Relaxed point defects in Al5Sb3Te3 (Cm)

Each is one defect in a periodic cell, named by the atoms that it adds and removes. Nearby atoms may have rearranged, and its site needn't be the most stable one. Unless it was free, the lattice is the bulk crystal's, which may come from another functional.

One interstitial Sb atom (Al25Sb16Te15, charge -3), loosely relaxed in r2SCAN+rVV10:
56
Lattice="7.4257 2.1401 8.3365 1.9504 8.5603 -8.3502 -9.3762 10.7003 0.0137" pbc="T T T"
Al -1.467 10.735 -6.904
Te 0.141 8.58 -6.602
Al -5.137 16.978 -5.884
Sb -3.443 15.011 -5.293
Sb -3.448 10.665 -5.194
Al 0.959 4.354 -4.096
Al 0.967 8.598 -4.086
Al 0.875 12.905 -4.072
Sb -6.834 12.916 -3.856
Sb 2.516 6.462 -3.769
Sb 2.459 10.778 -3.789
Al -3.029 18.192 -2.986
Al -2.683 15.617 -2.862
Al -2.444 6.586 -2.814
Al -2.43 10.797 -2.781
Te -0.931 4.512 -2.256
Te -1.091 12.993 -2.35
Te -0.906 8.672 -2.199
Te -0.555 16.904 -2.032
Al -5.992 8.628 -1.296
Al 3.446 10.749 -1.252
Al -5.919 12.914 -1.309
Al 3.469 14.999 -1.269
Al 3.317 6.465 -1.122
Sb 5.075 12.868 -1.059
Sb -4.38 6.502 -1.017
Sb 4.926 8.563 -0.968
Sb -4.382 10.752 -0.976
Sb -4.414 15.061 -0.941
Te 1.236 19.215 0.127
Te 1.469 2.578 0.314
Te 1.367 10.837 0.26
Te 1.467 14.983 0.346
Te 1.278 6.573 0.451
Al -3.367 6.511 1.427
Al 5.93 8.592 1.448
Al -3.448 10.852 1.535
Al -3.41 14.989 1.495
Te -1.805 4.32 1.698
Te -1.825 8.693 1.74
Te -1.733 12.936 1.67
Te -1.825 17.168 1.718
Al 2.39 10.739 2.613
Al 2.464 2.224 2.689
Al 2.499 6.39 2.707
Al 2.554 14.986 2.656
Sb -5.705 10.593 2.854
Sb 3.919 8.62 3.132
Sb 4.059 4.302 3.284
Al -0.967 8.605 4.279
Al -1.121 12.964 4.398
Sb 0.497 10.816 4.517
Sb 0.556 6.443 4.551
Te -3.684 11.95 4.946
Al 5.285 4.221 5.69
Sb -2.176 13.471 6.83

One interstitial Sb atom (Al25Sb16Te15, charge +2, atomic moments summing to 0.5 μB), relaxed in r2SCAN+rVV10:
56
Lattice="7.4257 2.1401 8.3365 1.9504 8.5603 -8.3502 -9.3762 10.7003 0.0137" pbc="T T T"
Te -0.252 12.787 -6.489
Al -5.019 17.116 -5.674
Sb -3.563 14.961 -5.178
Al 0.872 8.522 -4.167
Al 0.887 12.804 -4.068
Sb 2.406 6.397 -3.842
Sb 2.403 10.648 -3.809
Al -2.469 6.408 -2.757
Al -2.458 10.676 -2.818
Al -2.483 14.938 -2.782
Al -2.411 19.208 -2.78
Te -0.947 4.25 -2.252
Te -0.946 8.543 -2.254
Te -0.965 12.803 -2.177
Te -0.937 17.054 -2.211
Al 3.484 6.426 -1.395
Al -5.9 12.764 -1.378
Al 3.377 10.645 -1.291
Al 3.341 14.953 -1.268
Sb 4.908 12.804 -1.056
Sb 5.011 8.553 -1.037
Sb -4.382 10.628 -1.026
Sb -4.442 14.942 -0.982
Te 1.483 1.588 0.291
Te 1.5 6.918 0.287
Te 1.351 10.579 0.315
Te 1.31 14.966 0.294
Te 1.341 19.324 0.308
Sb 0.758 4.248 1.083
Al -3.569 6.516 1.441
Al 5.932 8.49 1.444
Al -3.437 10.687 1.447
Al 5.782 12.658 1.415
Al -3.392 14.935 1.455
Te 7.516 10.652 1.637
Te -1.799 12.796 1.634
Te -1.807 17.081 1.649
Te -1.847 8.529 1.667
Al 2.392 14.954 2.615
Al 2.448 2.093 2.742
Al 2.452 6.397 2.738
Al 2.38 10.632 2.687
Sb 3.97 4.245 3.124
Sb 3.839 12.79 3.145
Sb 3.956 8.543 3.167
Sb -5.411 10.65 3.178
Al 8.327 6.384 4.176
Al -1.08 8.515 4.212
Al -1.039 12.801 4.171
Sb 0.463 6.391 4.54
Sb 0.443 10.647 4.543
Sb 0.474 14.948 4.503
Al 4.958 4.231 5.57
Te -2.87 12.81 6.085
Al 1.414 10.673 7.049
Sb 2.967 8.528 7.311

One interstitial Sb atom (Al25Sb16Te15, charge -2, atomic moments summing to 0.3 μB), loosely relaxed in r2SCAN+rVV10:
56
Lattice="7.4257 2.1401 8.3365 1.9504 8.5603 -8.3502 -9.3762 10.7003 0.0137" pbc="T T T"
Al -1.479 10.731 -6.908
Te 0.128 8.585 -6.602
Al -5.18 17.011 -5.866
Sb -3.455 15.06 -5.248
Al 0.933 4.357 -4.097
Al 0.942 8.613 -4.088
Al 0.933 12.895 -4.121
Sb -6.853 12.93 -3.868
Sb 2.479 6.473 -3.778
Sb 2.481 10.759 -3.793
Al -2.957 18.281 -2.964
Al -2.455 6.598 -2.806
Al -2.484 10.767 -2.8
Al -2.489 15.103 -2.812
Te -0.985 12.885 -2.286
Te -0.934 4.538 -2.241
Te -0.924 8.689 -2.198
Te -0.756 16.942 -2.136
Al -6.008 8.621 -1.288
Al 3.469 10.745 -1.263
Al -5.933 12.926 -1.324
Al 3.48 14.996 -1.267
Al 3.315 6.459 -1.166
Sb 5.085 12.866 -1.067
Sb -4.39 6.508 -1.006
Sb 4.931 8.535 -0.97
Sb -4.411 10.756 -0.982
Sb -4.395 15.059 -0.983
Te 1.219 19.193 0.129
Te 1.392 10.819 0.256
Te 1.451 15.02 0.307
Te 1.499 2.587 0.351
Te 1.295 6.558 0.43
Al -3.385 6.516 1.442
Al 5.931 8.586 1.458
Al -3.422 10.829 1.497
Al -3.418 14.987 1.48
Te -1.823 4.324 1.691
Te -1.802 8.675 1.719
Te -1.741 12.928 1.679
Te -1.831 17.163 1.716
Al 2.375 10.765 2.626
Al 2.521 15.048 2.633
Al 2.515 2.208 2.722
Al 2.497 6.427 2.699
Sb -5.649 10.556 2.885
Sb 3.913 8.652 3.135
Sb 3.945 12.859 3.118
Sb 4.056 4.337 3.281
Al -0.971 8.615 4.251
Al -1.137 12.984 4.423
Sb 0.469 10.827 4.532
Sb 0.549 6.46 4.56
Te -3.7 12.062 5.005
Al 5.301 4.259 5.697
Sb -2.149 13.536 6.881

One interstitial Al atom (Al26Sb15Te15, charge +3), loosely relaxed in r2SCAN+rVV10:
56
Lattice="7.4257 2.1401 8.3365 1.9504 8.5603 -8.3502 -9.3762 10.7003 0.0137" pbc="T T T"
Al -1.401 10.68 -6.95
Te 0.202 8.558 -6.767
Al -4.984 17.128 -5.734
Sb -3.438 15 -5.262
Al 1.059 12.828 -4.265
Al 0.953 8.541 -4.23
Sb 2.499 10.667 -3.887
Sb 2.483 6.423 -3.85
Sb -6.912 12.878 -3.801
Al -2.5 10.578 -2.82
Al -2.498 15.103 -2.816
Al -2.429 19.293 -2.85
Te -0.949 12.839 -2.42
Te -0.892 4.276 -2.261
Te -0.893 8.535 -2.316
Te -0.898 17.153 -2.29
Al 3.496 10.69 -1.412
Al 3.493 14.978 -1.41
Al 3.383 6.443 -1.317
Al -5.987 8.544 -1.272
Al -5.994 12.854 -1.262
Sb 5.007 8.544 -1.071
Sb -4.431 10.7 -1.052
Sb 5.001 12.835 -1.055
Sb -4.379 6.431 -1.039
Sb -4.427 14.996 -1.044
Al 0.28 12.84 0.028
Te 1.343 2.169 0.262
Te 1.359 6.535 0.265
Te 1.405 10.51 0.283
Te 1.407 15.178 0.287
Te 1.356 19.191 0.275
Al -3.376 6.378 1.404
Al 5.995 8.595 1.38
Al -3.438 10.574 1.375
Al -3.443 15.115 1.384
Te -1.759 4.26 1.596
Te -1.769 8.524 1.598
Te -1.771 17.153 1.621
Te -1.878 12.846 1.692
Al 2.471 2.132 2.557
Al 2.468 6.416 2.575
Al 2.489 10.676 2.737
Al 2.485 14.987 2.75
Sb 3.96 4.272 3.081
Sb 3.996 8.533 3.082
Sb -5.408 10.699 3.089
Sb 3.99 12.835 3.056
Al -1.027 8.552 4.139
Al 8.355 6.449 4.155
Al -0.942 12.849 4.25
Sb 0.535 6.442 4.467
Sb 0.509 10.675 4.525
Al 5.005 4.298 5.487
Al 4.996 8.527 5.508
Te -2.851 12.854 6.067

Te in place of one Al atom (Al24Sb15Te16, charge +1), relaxed in r2SCAN+rVV10:
55
Lattice="7.4257 2.1401 8.3365 1.9504 8.5603 -8.3502 -9.3762 10.7003 0.0137" pbc="T T T"
Al -1.491 10.692 -6.91
Te 0.138 8.555 -6.71
Al -5.072 16.999 -5.731
Sb -3.443 14.969 -5.242
Al 0.908 8.552 -4.168
Al 0.912 12.839 -4.191
Sb 2.422 6.401 -3.847
Sb 2.425 10.701 -3.839
Sb -6.885 12.872 -3.842
Al -2.493 10.668 -2.83
Al -2.417 14.864 -2.817
Te -2.399 19.246 -2.829
Te -0.933 4.421 -2.256
Te -0.94 8.58 -2.261
Te -0.923 12.734 -2.282
Te -0.71 16.725 -2.051
Al 3.357 6.291 -1.336
Al -6.009 8.551 -1.276
Al 3.344 10.797 -1.319
Al -5.988 12.829 -1.289
Al 3.416 14.965 -1.327
Sb -4.423 6.427 -1.041
Sb 4.789 8.537 -0.995
Sb -4.423 10.681 -1.011
Sb 5.007 12.847 -1.049
Sb -4.375 14.93 -1.041
Te 1.373 14.876 0.247
Te 1.363 2.259 0.296
Te 1.379 6.52 0.274
Te 1.334 10.751 0.272
Te 1.317 19.285 0.27
Al -3.407 6.412 1.401
Al 5.968 8.555 1.421
Al -3.417 10.676 1.447
Al -3.421 14.954 1.424
Te -1.813 4.266 1.626
Te -1.823 17.103 1.644
Te -1.816 8.548 1.716
Te -1.829 12.812 1.698
Al 2.391 2.227 2.648
Al 2.468 6.398 2.601
Al 2.371 10.7 2.625
Al 2.451 15.003 2.605
Sb -5.601 10.669 2.958
Sb 3.986 4.284 3.134
Sb 3.917 8.58 3.074
Sb 3.905 12.823 3.093
Al 8.323 6.411 4.173
Al -1.018 12.895 4.23
Al -1.01 8.493 4.256
Sb 0.553 6.378 4.488
Sb 0.45 10.698 4.541
Al 5.027 4.418 5.542
Al 4.941 8.632 5.491
Te -2.628 13.284 6.267

Al in place of one Te atom (Al26Sb15Te14, charge +1), relaxed in r2SCAN+rVV10:
55
Lattice="7.4257 2.1401 8.3365 1.9504 8.5603 -8.3502 -9.3762 10.7003 0.0137" pbc="T T T"
Te 0.13 8.57 -6.747
Al -5.019 17.125 -5.694
Sb -3.506 14.982 -5.242
Al 0.919 8.578 -4.224
Al 0.9 12.848 -4.226
Sb 2.443 10.715 -3.966
Sb 2.426 6.434 -3.823
Al -2.532 10.708 -2.87
Al -2.38 19.278 -2.861
Al -2.47 14.989 -2.828
Al -2.397 6.447 -2.705
Te -0.892 8.659 -2.27
Te -0.957 12.815 -2.323
Te -0.925 17.103 -2.268
Te -0.915 4.277 -2.231
Al 3.301 10.617 -1.453
Al 3.504 6.476 -1.365
Al -6.005 12.86 -1.307
Al 3.381 14.966 -1.292
Al -6.022 8.581 -1.2
Sb 5.063 8.598 -1.098
Sb 4.881 12.775 -1.057
Sb -4.435 6.435 -1.019
Sb -4.433 10.717 -1.026
Sb -4.408 14.978 -1.022
Te 1.349 2.386 0.246
Te 1.487 6.932 0.336
Te 1.341 14.835 0.263
Te 1.312 19.308 0.329
Al 1.809 9.657 0.402
Al -3.443 6.435 1.426
Al 5.953 8.571 1.409
Al -3.447 10.728 1.425
Al 5.885 12.802 1.394
Al -3.393 15 1.426
Te -1.876 4.273 1.606
Te -1.805 12.834 1.644
Te -1.8 17.14 1.635
Te -1.82 8.597 1.655
Al 2.444 2.166 2.552
Al 2.419 14.969 2.594
Al 2.27 10.607 2.737
Al 2.52 6.489 2.766
Sb 3.96 4.288 3.095
Sb -5.456 10.713 3.109
Sb 3.845 12.77 3.052
Sb 4.027 8.62 3.216
Al 8.334 6.423 4.168
Al -1.036 8.563 4.197
Al -1.031 12.871 4.183
Sb 0.486 6.422 4.518
Sb 0.507 15.001 4.494
Sb 0.429 10.713 4.639
Al 4.93 4.284 5.55
Te -2.864 12.876 6.087

Al in place of one Te atom (Al26Sb15Te14, charge -3), loosely relaxed in r2SCAN+rVV10:
55
Lattice="7.4257 2.1401 8.3365 1.9504 8.5603 -8.3502 -9.3762 10.7003 0.0137" pbc="T T T"
Te 0.075 8.538 -6.616
Al -5.07 17.1 -5.723
Sb -3.52 14.97 -5.255
Sb -3.434 10.634 -5.073
Al 0.896 12.805 -4.186
Sb 2.324 6.543 -3.921
Sb 2.324 10.579 -3.928
Al 0.335 8.555 -3.763
Al -2.421 14.914 -2.858
Al -2.494 19.272 -2.848
Al -1.971 7.159 -2.712
Al -1.968 9.941 -2.724
Te -0.978 4.359 -2.371
Te -0.984 12.76 -2.363
Te -0.968 17.129 -2.297
Al 3.35 10.717 -1.452
Al 3.361 6.413 -1.446
Al -5.915 8.56 -1.278
Al -5.95 12.76 -1.313
Al 3.421 15.046 -1.324
Sb -4.286 6.439 -1.192
Al -0.252 8.561 -1.165
Sb -4.279 10.675 -1.197
Sb 4.92 8.564 -1.072
Sb 4.941 12.844 -1.085
Sb -4.425 14.973 -1.098
Te 1.38 2.21 0.24
Te 1.35 6.445 0.245
Te 1.338 10.72 0.236
Te 1.379 19.286 0.231
Te 1.402 14.944 0.292
Al -3.513 6.372 1.329
Al -3.512 10.704 1.323
Al 5.863 8.598 1.428
Al 5.86 12.764 1.42
Al -3.477 15.012 1.387
Te -1.888 4.241 1.613
Te -1.88 12.846 1.62
Te -1.864 17.135 1.61
Te -1.89 8.549 1.653
Al 2.365 2.141 2.618
Al 2.455 6.516 2.64
Al 2.484 10.674 2.607
Al 2.484 14.881 2.64
Sb 3.894 4.29 3.079
Sb -5.477 10.691 3.079
Sb 3.987 8.585 3.263
Al 8.342 6.443 4.158
Al -1.035 8.565 4.179
Al -1.036 12.838 4.15
Sb 0.476 6.407 4.483
Sb 0.502 10.702 4.492
Sb 0.492 14.984 4.484
Al 4.978 4.357 5.493
Te -2.914 12.848 6.039

Al in place of one Te atom (Al26Sb15Te14, charge -2, atomic moments summing to 0.4 μB), loosely relaxed in r2SCAN+rVV10:
55
Lattice="7.4257 2.1401 8.3365 1.9504 8.5603 -8.3502 -9.3762 10.7003 0.0137" pbc="T T T"
Te 0.088 8.529 -6.646
Al -5.093 17.109 -5.722
Sb -3.529 14.985 -5.259
Sb -3.424 10.624 -5.094
Al 0.888 12.816 -4.179
Sb 2.279 6.541 -3.915
Sb 2.242 10.55 -3.891
Al 0.226 8.514 -3.83
Al -2.451 14.947 -2.858
Al -2.504 19.274 -2.853
Al -1.86 7.042 -2.718
Al -1.939 10.103 -2.731
Te -0.951 4.306 -2.362
Te -0.976 12.815 -2.337
Te -0.971 17.135 -2.297
Al 3.345 6.415 -1.454
Al 3.34 10.714 -1.447
Al 3.493 15.065 -1.355
Al -5.896 8.565 -1.285
Al -5.945 12.76 -1.334
Sb -4.205 6.488 -1.197
Sb -4.254 10.673 -1.192
Sb 4.904 8.562 -1.08
Sb 4.948 12.837 -1.093
Sb -4.447 14.976 -1.096
Al -0.306 8.576 -1.011
Te 1.374 2.19 0.217
Te 1.319 10.743 0.238
Te 1.392 19.288 0.217
Te 1.352 6.467 0.262
Te 1.474 14.982 0.26
Al -3.501 6.378 1.345
Al -3.514 10.723 1.335
Al 5.872 8.581 1.406
Al 5.878 12.761 1.406
Al -3.512 14.993 1.392
Te -1.882 4.245 1.619
Te -1.88 12.853 1.621
Te -1.881 17.107 1.602
Te -1.895 8.562 1.676
Al 2.3 2.098 2.62
Al 2.484 10.655 2.622
Al 2.504 14.884 2.63
Al 2.467 6.52 2.659
Sb 3.842 4.257 3.077
Sb -5.492 10.689 3.078
Sb 4.025 8.591 3.271
Al 8.347 6.416 4.139
Al -1.018 8.569 4.202
Al -1.038 12.834 4.151
Sb 0.489 6.409 4.488
Sb 0.51 10.705 4.499
Sb 0.505 14.968 4.463
Al 4.967 4.325 5.473
Te -2.914 12.841 6.039

Te in place of one Sb atom (Al50Sb29Te31, charge +1), relaxed in r2SCAN+rVV10:
110
Lattice="7.4257 -10.7003 8.3365 7.4257 10.7003 8.3365 -3.9009 0 16.7004" pbc="T T T"
Al 1.39 -2.23 7.044
Al 1.387 2.228 7.045
Sb 3.042 -4.292 7.32
Te 3.033 -0.003 7.316
Sb 3.038 4.292 7.317
Al 4.003 -4.297 9.791
Al 3.998 4.292 9.79
Al 4.03 0.001 9.856
Te 5.627 -6.428 9.976
Te 5.621 -2.142 9.965
Te 5.622 2.145 9.966
Te 5.624 6.425 9.978
Al 0.472 -2.167 10.982
Al 0.472 2.161 10.981
Sb 1.983 -4.298 11.464
Sb 1.96 -0.003 11.459
Sb 1.981 4.295 11.466
Al 6.401 -6.412 12.517
Al 6.417 -2.135 12.521
Al 6.418 2.132 12.52
Al 6.401 6.406 12.519
Sb 7.928 -8.568 12.843
Sb 7.926 8.564 12.842
Sb 7.936 -4.282 12.86
Sb 7.945 -0.002 12.866
Sb 7.939 4.277 12.859
Al 3.016 -4.279 13.879
Al 3.02 0.003 13.881
Al 3.016 4.283 13.88
Te 4.55 -6.42 14.416
Te 4.553 -2.138 14.409
Te 4.554 2.143 14.408
Te 4.551 6.424 14.419
Al 8.848 -4.27 15.41
Al -0.515 -2.148 15.418
Al 8.853 0.002 15.417
Al -0.515 2.144 15.419
Al 8.851 4.27 15.41
Sb 10.447 -2.14 15.647
Sb 10.45 2.14 15.647
Sb 1.066 -4.285 15.663
Sb 1.058 -0.002 15.664
Sb 1.066 4.282 15.664
Te 6.832 -8.595 16.973
Te 6.816 -4.29 16.977
Te 6.815 0.012 16.976
Te 6.819 4.314 16.976
Te 6.836 8.61 16.972
Al 2.057 -4.289 18.114
Al 11.42 -2.141 18.108
Al 2.053 -0.003 18.122
Al 11.422 2.136 18.109
Al 2.055 4.283 18.116
Te 3.669 -6.426 18.328
Te 3.658 -2.142 18.342
Te 13.044 -0.003 18.311
Te 3.658 2.14 18.34
Te 3.669 6.422 18.328
Al 7.892 -4.269 19.308
Al -1.473 -2.168 19.31
Al 7.895 -0.002 19.302
Al -1.472 2.157 19.312
Al 7.893 4.265 19.307
Sb 0.042 -4.296 19.799
Sb 9.409 -2.137 19.796
Sb 0.01 -0.006 19.799
Sb 9.41 2.133 19.795
Sb 0.039 4.288 19.799
Al 13.809 -0.002 20.848
Al 4.457 -6.421 20.861
Al 4.474 -2.138 20.866
Al 4.473 2.134 20.864
Al 4.455 6.415 20.861
Sb 5.977 -8.564 21.214
Sb 5.982 -4.287 21.225
Sb 5.993 -0.002 21.225
Sb 5.982 4.282 21.223
Sb 5.976 8.557 21.214
Al 1.074 -4.287 22.208
Al 10.435 -2.143 22.21
Al 1.131 0.002 22.165
Al 10.437 2.143 22.209
Al 1.071 4.29 22.207
Te 11.968 0 22.749
Te 2.605 -6.419 22.767
Te 2.603 -2.138 22.776
Te 2.604 2.144 22.775
Te 2.604 6.42 22.768
Al 6.911 -4.278 23.764
Al 6.914 -0.001 23.765
Al 6.911 4.274 23.763
Sb 8.494 -2.141 24.002
Sb 8.495 2.137 24.001
Te 4.876 -8.56 25.326
Te 4.872 -4.281 25.328
Te 4.876 0.012 25.329
Te 4.872 4.298 25.327
Te 4.875 8.572 25.325
Al 9.473 -2.147 26.456
Al 9.474 2.14 26.455
Te 11.079 -0.003 26.67
Al 5.952 -4.274 27.655
Al 5.955 -0.004 27.656
Al 5.953 4.266 27.654
Sb 7.465 -2.141 28.144
Sb 7.466 2.133 28.144
Al 11.878 -0.003 29.199
Al 8.493 -2.139 30.557
Al 8.495 2.139 30.556
Te 10.029 0 31.101

Sb in place of one Te atom (Al50Sb31Te29, charge -1), relaxed in r2SCAN+rVV10:
110
Lattice="7.4257 -10.7003 8.3365 7.4257 10.7003 8.3365 -3.9009 0 16.7004" pbc="T T T"
Al 1.419 -2.141 7.043
Al 1.421 2.141 7.045
Sb 3.013 -4.276 7.315
Sb 3.009 -0.001 7.31
Sb 3.015 4.276 7.314
Al 3.998 -4.288 9.774
Al 3.995 -0.002 9.767
Al 3.997 4.284 9.774
Te 5.599 -6.435 9.987
Te 5.611 -2.14 9.982
Te 5.61 2.139 9.983
Te 5.599 6.432 9.987
Al 0.484 -2.15 10.97
Al 0.484 2.144 10.968
Sb 1.986 -4.288 11.463
Sb 1.985 -0.003 11.461
Sb 1.985 4.281 11.464
Al 6.409 -6.437 12.525
Al 6.416 -2.144 12.515
Al 6.416 2.139 12.516
Al 6.407 6.434 12.525
Sb 7.92 -8.589 12.843
Sb 7.919 8.585 12.841
Sb 7.932 -4.288 12.86
Sb 7.939 -0.002 12.868
Sb 7.931 4.285 12.861
Al 3.033 -4.293 13.869
Al 3.024 0.002 13.871
Al 3.031 4.299 13.871
Te 4.548 -6.418 14.404
Te 4.551 -2.137 14.406
Te 4.55 2.143 14.406
Te 4.548 6.422 14.405
Al 8.859 -4.279 15.404
Al -0.515 -2.146 15.417
Al 8.863 -0.001 15.416
Al -0.517 2.141 15.417
Al 8.858 4.279 15.405
Sb 1.07 -4.284 15.649
Sb 10.446 -2.142 15.659
Sb 1.068 -0.002 15.657
Sb 10.445 2.141 15.659
Sb 1.066 4.281 15.65
Te 6.834 -8.546 16.981
Te 6.829 -4.281 16.977
Te 6.825 0.009 16.977
Te 6.828 4.303 16.978
Te 6.835 8.569 16.983
Al 2.051 -4.293 18.109
Al 11.408 -2.12 18.132
Al 2.052 -0.004 18.116
Al 11.408 2.114 18.131
Al 2.051 4.286 18.109
Te 3.662 -6.434 18.322
Te 3.663 -2.147 18.332
Te 13.051 -0.002 18.32
Te 3.662 2.142 18.332
Te 3.663 6.428 18.322
Al 7.908 -4.27 19.308
Al -1.484 -2.148 19.331
Al 7.928 -0.002 19.304
Al -1.484 2.141 19.331
Al 7.909 4.263 19.309
Sb 0.041 -4.285 19.797
Sb 9.409 -2.149 19.834
Sb 0.034 -0.003 19.796
Sb 9.413 2.144 19.835
Sb 0.04 4.278 19.797
Al 4.457 -6.427 20.854
Al 4.474 -2.14 20.864
Al 13.726 -0.002 20.921
Al 4.475 2.135 20.864
Al 4.459 6.421 20.854
Sb 5.983 -8.57 21.208
Sb 5.984 -4.292 21.215
Sb 6.003 -0.002 21.219
Sb 5.986 4.286 21.216
Sb 5.984 8.564 21.21
Al 1.056 -4.279 22.219
Al 10.523 -2.035 22.231
Al 1.056 0.001 22.217
Al 10.524 2.038 22.235
Al 1.058 4.282 22.219
Te 2.6 -2.138 22.749
Te 2.6 2.141 22.749
Te 2.597 -6.42 22.753
Te 2.599 6.422 22.753
Sb 12.055 0.001 22.938
Al 6.909 -4.27 23.763
Al 6.93 -0.001 23.773
Al 6.909 4.269 23.765
Sb 8.503 -2.152 23.969
Sb 8.502 2.15 23.969
Te 4.883 -8.563 25.329
Te 4.87 -4.285 25.331
Te 4.874 0.007 25.327
Te 4.87 4.303 25.332
Te 4.884 8.579 25.328
Al 9.464 -2.136 26.428
Al 9.464 2.128 26.427
Te 11.089 -0.003 26.67
Al 5.95 -4.281 27.659
Al 5.953 -0.004 27.655
Al 5.95 4.274 27.659
Sb 7.467 -2.143 28.138
Sb 7.467 2.136 28.139
Al 11.865 -0.004 29.204
Al 8.483 -2.137 30.56
Al 8.482 2.138 30.561
Te 10.019 0 31.118
